Relaxed structures from a DFT study of these cases:
- MoO2Cl2 adsorbed on a full inhibitor layer of butyltrihydroxysilane (bound by Si(nBu)(OH)3 → SiC4H11O3* + ½ H2; 5.6 per nm²) on bare TiN(100)
- the reaction [C4H10O3Si]H* + MoO2Cl2 → [C4H10O3Si]MoOCl2(OH)* at a full inhibitor layer of butyltrihydroxysilane (bound by Si(nBu)(OH)3 → SiC4H11O3* + ½ H2; 5.6 per nm²) on bare TiN(100)
- the reaction MoO2Cl2 → MoO2Cl* + Cl* at a full inhibitor layer of butyltrihydroxysilane (bound by Si(nBu)(OH)3 → SiC4H11O3* + ½ H2; 5.6 per nm²) on bare TiN(100)
- MoO2Cl2 adsorbed on a full inhibitor layer of butyltrihydroxysilane (bound by Si(nBu)(OH)3 → SiC4H11O3* + ½ H2; 5.6 per nm²), less one molecule per cell, on bare TiN(100)
- the reaction [C4H10O3Si]H* + MoO2Cl2 → [C4H10O3Si]MoOCl2(OH)* at a full inhibitor layer of butyltrihydroxysilane (bound by Si(nBu)(OH)3 → SiC4H11O3* + ½ H2; 5.6 per nm²), less one molecule per cell, on bare TiN(100)
- the reaction MoO2Cl2 → MoO2Cl2* (between the inhibitors) at a full inhibitor layer of butyltrihydroxysilane (bound by Si(nBu)(OH)3 → SiC4H11O3* + ½ H2; 5.6 per nm²), less one molecule per cell, on bare TiN(100)
- the reaction MoO2Cl2 → MoO2Cl* + Cl* at a full inhibitor layer of butyltrihydroxysilane (bound by Si(nBu)(OH)3 → SiC4H11O3* + ½ H2; 5.6 per nm²), less one molecule per cell, on bare TiN(100)

They can include metastable forms and reference structures, such as a clean host or a free molecule. Learned potentials proposed many of the starting structures, and made any amorphous part.

A slab (C36Cl2H99MoN80O29Si9Ti80), relaxed in r2SCAN+rVV10 with the first 80 atoms held:
336
Lattice="13.3585 0 0 0 13.3585 0 0 0 30" pbc="T T F"
N 0 0 6
N 6.679 0 6
Ti 4.676 0.668 6
Ti 11.355 0.668 6
N 2.672 1.336 6
N 9.351 1.336 6
Ti 0.668 2.004 6
Ti 7.347 2.004 6
N 5.343 2.672 6
N 12.023 2.672 6
Ti 3.34 3.34 6
Ti 10.019 3.34 6
N 1.336 4.008 6
N 8.015 4.008 6
Ti 6.011 4.676 6
Ti 12.691 4.676 6
N 4.008 5.343 6
N 10.687 5.343 6
Ti 2.004 6.011 6
Ti 8.683 6.011 6
N 0 6.679 6
N 6.679 6.679 6
Ti 4.676 7.347 6
Ti 11.355 7.347 6
N 2.672 8.015 6
N 9.351 8.015 6
Ti 0.668 8.683 6
Ti 7.347 8.683 6
N 5.343 9.351 6
N 12.023 9.351 6
Ti 3.34 10.019 6
Ti 10.019 10.019 6
N 1.336 10.687 6
N 8.015 10.687 6
Ti 6.011 11.355 6
Ti 12.691 11.355 6
N 4.008 12.023 6
N 10.687 12.023 6
Ti 2.004 12.691 6
Ti 8.683 12.691 6
Ti 0 0 8.112
Ti 6.679 0 8.112
N 4.676 0.668 8.112
N 11.355 0.668 8.112
Ti 2.672 1.336 8.112
Ti 9.351 1.336 8.112
N 0.668 2.004 8.112
N 7.347 2.004 8.112
Ti 5.343 2.672 8.112
Ti 12.023 2.672 8.112
N 3.34 3.34 8.112
N 10.019 3.34 8.112
Ti 1.336 4.008 8.112
Ti 8.015 4.008 8.112
N 6.011 4.676 8.112
N 12.691 4.676 8.112
Ti 4.008 5.343 8.112
Ti 10.687 5.343 8.112
N 2.004 6.011 8.112
N 8.683 6.011 8.112
Ti 0 6.679 8.112
Ti 6.679 6.679 8.112
N 4.676 7.347 8.112
N 11.355 7.347 8.112
Ti 2.672 8.015 8.112
Ti 9.351 8.015 8.112
N 0.668 8.683 8.112
N 7.347 8.683 8.112
Ti 5.343 9.351 8.112
Ti 12.023 9.351 8.112
N 3.34 10.019 8.112
N 10.019 10.019 8.112
Ti 1.336 10.687 8.112
Ti 8.015 10.687 8.112
N 6.011 11.355 8.112
N 12.691 11.355 8.112
Ti 4.008 12.023 8.112
Ti 10.687 12.023 8.112
N 2.004 12.691 8.112
N 8.683 12.691 8.112
N 0.003 -0.001 10.234
Ti 4.68 0.667 10.238
Ti 11.365 0.685 10.207
N 9.351 1.338 10.232
Ti 0.668 2.006 10.234
Ti 7.341 1.998 10.217
N 5.341 2.676 10.243
Ti 3.337 3.338 10.221
Ti 10.011 3.342 10.234
N 1.336 4.01 10.246
Ti 6.008 4.685 10.237
Ti 12.691 4.666 10.223
N 10.687 5.342 10.242
Ti 2.002 6.02 10.239
Ti 8.683 6.018 10.221
N 6.679 6.682 10.247
Ti 4.675 7.345 10.224
Ti 11.358 7.346 10.237
Ti 0.672 8.68 10.228
Ti 7.348 8.68 10.241
N 12.028 9.348 10.243
Ti 10.022 9.989 10.21
N 8.02 10.686 10.249
Ti 12.717 11.344 10.23
Ti 6.014 11.366 10.224
N 10.688 12.019 10.234
Ti 2.011 12.692 10.224
Ti 8.659 12.705 10.214
N 6.674 0.003 10.261
N 2.673 1.335 10.267
N 12.019 2.674 10.263
N 8.01 4.009 10.261
N 4.004 5.345 10.265
N -0.001 6.677 10.268
N 2.676 8.021 10.252
N 9.352 8.01 10.262
N 5.344 9.357 10.254
Ti 3.331 10.028 10.256
N 1.342 10.686 10.269
N 4.011 12.024 10.25
Ti 10.687 12.015 12.208
Ti 13.351 0.002 12.306
N 11.349 0.638 12.273
N 4.675 0.682 12.328
Ti 9.345 1.317 12.292
N 0.656 2.013 12.324
N 7.351 1.99 12.272
Ti 5.333 2.673 12.322
N 3.34 3.328 12.28
N 9.999 3.337 12.329
Ti 1.329 4.005 12.328
N 5.997 4.696 12.321
N 12.691 4.654 12.279
Ti 10.683 5.338 12.319
N 1.995 6.027 12.321
N 8.682 5.999 12.282
Ti 6.681 6.698 12.333
N 4.685 7.349 12.291
N 11.351 7.351 12.321
Ti 2.682 8.035 12.337
N 0.678 8.676 12.296
N 7.353 8.708 12.334
Ti 5.355 9.364 12.325
Ti 12.018 9.352 12.331
N 10.029 10.019 12.301
Ti 8.045 10.699 12.279
N 6.04 11.353 12.293
N 12.671 11.365 12.324
Ti 4.024 12.029 12.34
N 2.01 12.681 12.284
N 8.692 12.692 12.302
Ti 2.667 1.333 12.429
Ti 12.002 2.651 12.423
Ti 8.009 4.01 12.402
Ti 4.007 5.356 12.421
Ti 0.008 6.679 12.427
Ti 9.352 8.026 12.436
N 3.343 10.037 12.366
Ti 1.328 10.704 12.437
Ti 6.704 13.357 12.484
O 0.11 0.083 14.396
O 2.51 1.212 14.392
O 11.795 2.459 14.385
O 5.461 2.774 14.403
O 7.825 3.923 14.36
O 1.493 4.094 14.414
O 3.838 5.291 14.389
O 10.854 5.355 14.397
O 13.226 6.553 14.386
O 6.809 6.867 14.447
O 9.235 7.908 14.385
O 12.179 9.394 14.416
O 1.111 10.723 14.443
O 4.291 12.095 14.431
O 6.651 13.32 14.396
O 9.485 1.168 14.456
O 2.908 8.099 14.458
O 5.259 9.326 14.487
H 8.884 0.509 14.844
H 5.086 1.987 14.947
H 10.444 4.571 14.908
H 12.865 12.797 14.882
H 1.083 3.317 14.95
H 6.416 6.079 14.972
H 2.484 7.334 14.997
H 11.828 8.592 14.97
H 6.123 9.26 14.977
H 3.825 11.384 14.981
H 8.943 3.651 15.113
Cl 8.966 11.247 15.069
H 3.698 0.995 15.239
H 12.97 2.373 15.209
H 4.978 5.106 15.204
Si 1.234 0.873 15.323
Si 6.57 3.581 15.325
Si 2.591 4.906 15.347
Si 11.97 6.155 15.325
H 0.996 6.426 15.261
H 10.397 7.718 15.256
Si 13.177 10.332 15.33
H 2.293 10.46 15.256
Si 5.408 12.932 15.341
Si 10.556 2.093 15.362
Si 8.011 7.542 15.37
Si 3.942 8.936 15.427
H 11.263 11.53 15.597
O 12.225 11.678 15.63
O 0.497 2.285 15.732
O 9.802 3.502 15.681
O 4.577 0.935 15.761
O 5.851 4.99 15.751
O 1.857 6.304 15.813
O 11.274 7.573 15.76
O 3.175 10.333 15.784
O 7.403 8.962 15.964
H 8.556 5.389 16.338
H 7.311 1.609 16.55
H 3.425 2.968 16.564
H 2.023 12.332 16.632
H 13.112 4.456 16.702
H 4.775 7.032 16.673
H 5.934 10.975 16.701
C 7.083 2.645 16.839
C 12.287 5.157 16.848
C 8.49 6.396 16.755
H 0.674 8.579 16.807
C 1.72 -0.001 16.869
H 11.148 0.262 16.907
C 3.111 3.977 16.858
H 11.391 4.532 16.944
C 5.834 12.047 16.922
C 11.087 1.352 16.964
H 9.514 6.654 17.035
C 4.481 8.052 16.95
C 0.331 9.611 16.957
H 12.117 1.695 17.098
H 8.046 3.072 17.133
H 2.647 0.493 17.187
H 4.033 4.467 17.192
H 6.829 12.406 17.219
H 5.413 8.528 17.284
Mo 8.424 9.999 17.291
H 1.228 10.165 17.261
O 9.717 8.957 17.523
H 5.2 2.2 17.818
H 1.241 3.367 17.774
H 6.656 5.953 17.824
H 2.557 7.552 17.824
H 11.813 9.022 17.824
H 3.872 11.853 17.817
H 13.188 12.828 17.804
C 7.643 6.374 18.032
C 0.748 0.01 18.051
C 6.158 2.662 18.061
C 2.154 3.902 18.052
C 3.5 8.014 18.128
C 12.649 9.672 18.077
H 12.232 10.684 18.146
C 4.855 12.238 18.099
H 9.3 1.306 18.19
C 10.287 1.772 18.203
H 10.116 2.854 18.188
C 12.454 5.915 18.171
H 0.085 6.383 18.213
H 11.726 6.732 18.234
Cl 9.317 11.971 18.175
H 0.449 1.04 18.271
H 5.94 3.701 18.335
H 1.849 4.913 18.345
H 4.725 13.311 18.279
H 7.471 7.388 18.401
H 3.258 9.037 18.442
O 7.383 9.692 18.585
H 8.494 4.546 18.79
H 3.121 2.199 18.919
H 7.029 0.919 18.971
H 4.348 6.233 18.973
H 1.729 11.748 19.038
C 8.314 5.57 19.141
C 2.802 3.2 19.239
H 5.412 10.484 19.196
C 6.782 1.951 19.256
H 12.983 4.153 19.274
H 11.274 4.517 19.279
H 9.303 6.001 19.341
C 4.078 7.243 19.31
C 1.387 12.758 19.289
C 12.267 4.975 19.358
H 0.256 8.265 19.389
C 13.181 9.269 19.447
C 5.314 11.554 19.384
H 11.236 0.332 19.482
C 11.008 1.402 19.493
H 11.975 1.918 19.512
H 7.736 2.431 19.495
H 3.721 3.731 19.509
H 2.292 13.325 19.531
H 5.015 7.715 19.625
H 6.325 11.899 19.632
H 0.641 9.935 19.742
H 0.994 2.519 20.227
H 6.493 5.145 20.237
H 2.191 6.642 20.181
H 11.26 8.629 20.211
H 4.932 1.476 20.285
H 12.922 12.139 20.282
C 7.493 5.545 20.423
H 3.423 11.28 20.419
C 5.898 1.941 20.494
C 1.904 3.08 20.459
C 3.111 7.151 20.48
C 12.077 9.297 20.495
C 0.472 12.703 20.501
H 11.65 10.299 20.589
C 4.395 11.751 20.582
C 10.218 1.746 20.746
C 12.404 5.648 20.714
H 0.171 0.345 20.817
H 9.288 1.174 20.792
H 9.956 2.809 20.767
H 5.703 2.957 20.848
H 1.601 4.064 20.826
H 0.016 6.14 20.821
H 7.372 6.554 20.825
H 2.833 8.145 20.84
H 4.22 12.806 20.801
H 11.636 6.411 20.855
H 7.961 4.929 21.193
H 6.365 1.388 21.31
H 2.412 2.561 21.275
H 3.541 6.598 21.317
H 0.967 12.221 21.348
H 12.309 4.924 21.526
H 12.439 8.991 21.479
H 4.834 11.298 21.473
H 10.789 1.526 21.65

A slab (C36H99N80O27Si9Ti80), relaxed in r2SCAN+rVV10 with the first 80 atoms held:
331
Lattice="13.3585 0 0 0 13.3585 0 0 0 30" pbc="T T F"
N 0 0 6
N 6.679 0 6
Ti 4.676 0.668 6
Ti 11.355 0.668 6
N 2.672 1.336 6
N 9.351 1.336 6
Ti 0.668 2.004 6
Ti 7.347 2.004 6
N 5.343 2.672 6
N 12.023 2.672 6
Ti 3.34 3.34 6
Ti 10.019 3.34 6
N 1.336 4.008 6
N 8.015 4.008 6
Ti 6.011 4.676 6
Ti 12.691 4.676 6
N 4.008 5.343 6
N 10.687 5.343 6
Ti 2.004 6.011 6
Ti 8.683 6.011 6
N 0 6.679 6
N 6.679 6.679 6
Ti 4.676 7.347 6
Ti 11.355 7.347 6
N 2.672 8.015 6
N 9.351 8.015 6
Ti 0.668 8.683 6
Ti 7.347 8.683 6
N 5.343 9.351 6
N 12.023 9.351 6
Ti 3.34 10.019 6
Ti 10.019 10.019 6
N 1.336 10.687 6
N 8.015 10.687 6
Ti 6.011 11.355 6
Ti 12.691 11.355 6
N 4.008 12.023 6
N 10.687 12.023 6
Ti 2.004 12.691 6
Ti 8.683 12.691 6
Ti 0 0 8.112
Ti 6.679 0 8.112
N 4.676 0.668 8.112
N 11.355 0.668 8.112
Ti 2.672 1.336 8.112
Ti 9.351 1.336 8.112
N 0.668 2.004 8.112
N 7.347 2.004 8.112
Ti 5.343 2.672 8.112
Ti 12.023 2.672 8.112
N 3.34 3.34 8.112
N 10.019 3.34 8.112
Ti 1.336 4.008 8.112
Ti 8.015 4.008 8.112
N 6.011 4.676 8.112
N 12.691 4.676 8.112
Ti 4.008 5.343 8.112
Ti 10.687 5.343 8.112
N 2.004 6.011 8.112
N 8.683 6.011 8.112
Ti 0 6.679 8.112
Ti 6.679 6.679 8.112
N 4.676 7.347 8.112
N 11.355 7.347 8.112
Ti 2.672 8.015 8.112
Ti 9.351 8.015 8.112
N 0.668 8.683 8.112
N 7.347 8.683 8.112
Ti 5.343 9.351 8.112
Ti 12.023 9.351 8.112
N 3.34 10.019 8.112
N 10.019 10.019 8.112
Ti 1.336 10.687 8.112
Ti 8.015 10.687 8.112
N 6.011 11.355 8.112
N 12.691 11.355 8.112
Ti 4.008 12.023 8.112
Ti 10.687 12.023 8.112
N 2.004 12.691 8.112
N 8.683 12.691 8.112
N 0.007 0 10.234
Ti 4.685 0.672 10.244
Ti 11.37 0.688 10.205
N 9.353 1.339 10.227
Ti 0.673 2.006 10.239
Ti 7.344 2.005 10.219
N 5.344 2.678 10.248
Ti 3.34 3.337 10.226
Ti 10.01 3.34 10.236
N 1.337 4.009 10.247
Ti 6.009 4.688 10.245
Ti 12.691 4.664 10.226
N 10.686 5.34 10.242
Ti 2.002 6.016 10.242
Ti 8.683 6.018 10.223
Ti 11.358 7.343 10.234
Ti 4.675 7.352 10.226
Ti 0.665 8.68 10.229
Ti 7.335 8.667 10.222
N 12.028 9.348 10.237
Ti 3.332 10.024 10.246
Ti 10.029 9.984 10.206
N 8.017 10.685 10.231
Ti 12.72 11.346 10.224
Ti 5.997 11.357 10.213
N 10.689 12.019 10.227
Ti 2.017 12.694 10.229
Ti 8.662 12.714 10.208
N 6.676 0.002 10.259
N 2.677 1.336 10.271
N 12.022 2.674 10.266
N 8.012 4.011 10.265
N 4.005 5.347 10.27
N 6.677 6.678 10.252
N 13.357 6.675 10.269
N 2.671 8.018 10.251
N 9.35 8.01 10.259
N 5.339 9.354 10.264
N 1.343 10.687 10.27
N 4.009 12.027 10.254
Ti 8.023 10.686 12.208
Ti 10.687 12.016 12.191
Ti 0.002 0.005 12.304
N 11.354 0.635 12.278
N 4.687 0.683 12.341
Ti 9.354 1.316 12.281
N 0.661 2.011 12.331
N 7.359 1.993 12.279
Ti 5.343 2.675 12.331
N 3.344 3.331 12.286
N 10.002 3.335 12.33
Ti 1.328 4.002 12.329
N 6.002 4.7 12.336
N 12.69 4.651 12.286
Ti 10.679 5.333 12.316
N 1.99 6.025 12.327
N 8.684 6.003 12.286
Ti 6.688 6.702 12.347
N 4.68 7.347 12.289
N 11.345 7.35 12.319
Ti 2.664 8.029 12.336
N 0.669 8.676 12.298
N 7.347 8.71 12.311
Ti 12.015 9.352 12.316
N 3.329 10.04 12.335
N 10.015 10.034 12.322
N 6.043 11.348 12.28
N 12.671 11.366 12.317
Ti 4.035 12.034 12.345
N 2.017 12.681 12.294
N 8.702 12.669 12.316
Ti 6.721 0.002 12.446
Ti 2.677 1.333 12.44
Ti 12.004 2.651 12.425
Ti 8.014 4.012 12.414
Ti 4.007 5.355 12.429
Ti 13.357 6.675 12.426
Ti 9.364 8.027 12.425
Ti 5.345 9.361 12.443
Ti 1.323 10.706 12.43
O 0.163 0.069 14.406
O 9.459 1.14 14.446
O 2.543 1.218 14.411
O 11.782 2.44 14.396
O 5.482 2.799 14.429
O 7.851 3.943 14.391
O 1.493 4.075 14.43
O 3.834 5.299 14.399
O 10.832 5.342 14.41
O 13.197 6.556 14.395
O 9.262 7.98 14.371
O 2.84 8.115 14.442
O 5.193 9.34 14.37
O 12.134 9.39 14.41
O 1.088 10.71 14.439
O 4.383 12.092 14.446
O 6.764 13.331 14.391
O 6.861 6.921 14.458
H 8.601 0.797 14.766
H 10.444 4.562 14.913
H 12.9 12.809 14.875
H 5.135 2 14.967
H 1.085 3.31 14.963
H 6.49 6.151 15.004
H 2.44 7.36 14.992
H 11.789 8.584 14.958
H 3.895 11.391 14.997
H 8.952 3.648 15.188
H 5.001 5.166 15.219
H 10.356 7.714 15.21
H 6.549 9.441 15.201
Si 1.28 0.861 15.348
H 3.78 0.958 15.261
H 12.977 2.325 15.258
Si 6.581 3.632 15.343
Si 11.944 6.159 15.334
H 0.976 6.406 15.268
Si 7.973 7.799 15.343
Si 3.957 8.961 15.333
Si 13.166 10.296 15.312
H 2.308 10.481 15.257
Si 5.521 12.924 15.335
Si 10.539 2.061 15.351
Si 2.59 4.906 15.354
O 12.243 11.664 15.642
O 7.384 9.267 15.71
O 4.657 0.909 15.771
O 0.493 2.241 15.784
O 9.792 3.447 15.766
O 5.868 5.043 15.767
O 1.83 6.285 15.826
O 11.225 7.568 15.766
O 3.181 10.35 15.769
H 11.306 11.509 15.786
H 8.825 5.873 16.538
H 11.807 0.417 16.636
H 7.389 1.701 16.593
H 3.443 2.977 16.578
H 4.772 7.061 16.62
H 6.548 11.118 16.63
H 2.226 12.36 16.635
H 13.093 4.453 16.696
C 12.262 5.147 16.849
H 0.537 8.493 16.81
C 11.082 1.194 16.888
C 7.089 2.718 16.879
C 3.119 3.984 16.868
H 11.369 4.516 16.927
C 8.49 6.866 16.87
C 4.471 8.083 16.875
C 0.23 9.537 16.947
C 6.106 12.088 16.879
C 1.83 13.35 16.886
H 2.712 0.564 17.205
H 8.016 3.202 17.204
H 4.034 4.487 17.202
H 9.402 7.362 17.221
H 5.394 8.574 17.21
H 6.959 12.7 17.211
H 9.404 13.214 17.237
H 1.129 10.056 17.304
H 11.654 1.941 17.455
H 2.529 7.591 17.702
H 11.634 9.023 17.725
H 4.246 11.362 17.722
C 9.995 0.603 17.788
H 5.209 2.149 17.796
H 1.255 3.348 17.778
H 6.612 6.233 17.762
H 0.027 12.606 17.833
C 3.462 8.058 18.028
C 12.491 9.639 18.014
C 5.117 11.944 18.04
H 9.29 1.384 18.083
C 6.136 2.654 18.074
C 2.153 3.909 18.055
C 7.546 6.714 18.064
H 12.125 10.671 18.068
C 0.875 13.255 18.077
C 12.414 5.883 18.181
H 11.704 6.716 18.235
H 0.448 0.883 18.294
H 1.822 4.918 18.325
H 0.056 6.327 18.254
H 3.207 9.085 18.318
H 4.732 12.931 18.326
H 5.861 3.671 18.375
H 7.276 7.704 18.449
H 11.299 12.547 18.736
H 8.463 4.911 18.782
H 7.077 0.928 18.927
H 4.293 6.297 18.93
H 3.16 2.253 18.967
H 6.166 10.309 18.956
C 10.578 13.313 19.039
H 1.981 11.726 19.101
C 8.186 5.895 19.182
C 3.989 7.305 19.244
C 6.767 1.927 19.257
C 2.801 3.246 19.264
H 12.862 4.099 19.289
H 11.162 4.526 19.263
C 5.748 11.277 19.259
C 1.569 12.718 19.323
C 12.171 4.946 19.36
H 13.353 8.211 19.376
C 12.963 9.232 19.405
H 8.966 11.921 19.433
H 7.688 2.448 19.549
H 3.695 3.813 19.547
H 9.129 6.37 19.483
H 11.161 0.707 19.584
H 4.901 7.792 19.608
H 6.597 11.881 19.597
H 2.435 13.352 19.55
H 0.446 9.869 19.699
H 2.066 6.685 20.016
C 9.531 12.698 19.954
H 6.346 5.232 20.119
H 3.929 10.451 20.107
H 4.939 1.247 20.207
H 0.993 2.522 20.216
H 11.001 8.697 20.154
H 8.82 0.092 20.302
H 13.138 12.023 20.334
C 7.283 5.723 20.395
C 2.964 7.204 20.363
C 11.846 9.334 20.434
C 4.77 11.081 20.409
C 5.85 1.794 20.464
C 1.878 3.114 20.465
H 11.469 10.358 20.501
C 0.655 12.644 20.537
C 12.313 5.621 20.716
H 2.656 8.195 20.707
H 4.359 12.038 20.743
H 0.294 0.278 20.817
H 5.55 2.773 20.845
H 1.535 4.092 20.81
H 13.306 6.059 20.84
H 11.585 6.428 20.829
H 7.025 6.691 20.834
H 9.988 12.243 20.835
H 7.76 5.121 21.171
H 3.355 6.656 21.224
H 6.34 1.255 21.278
H 2.38 2.621 21.301
H 5.249 10.606 21.267
H 12.179 9.032 21.428
H 1.17 12.219 21.402
H 12.158 4.914 21.534
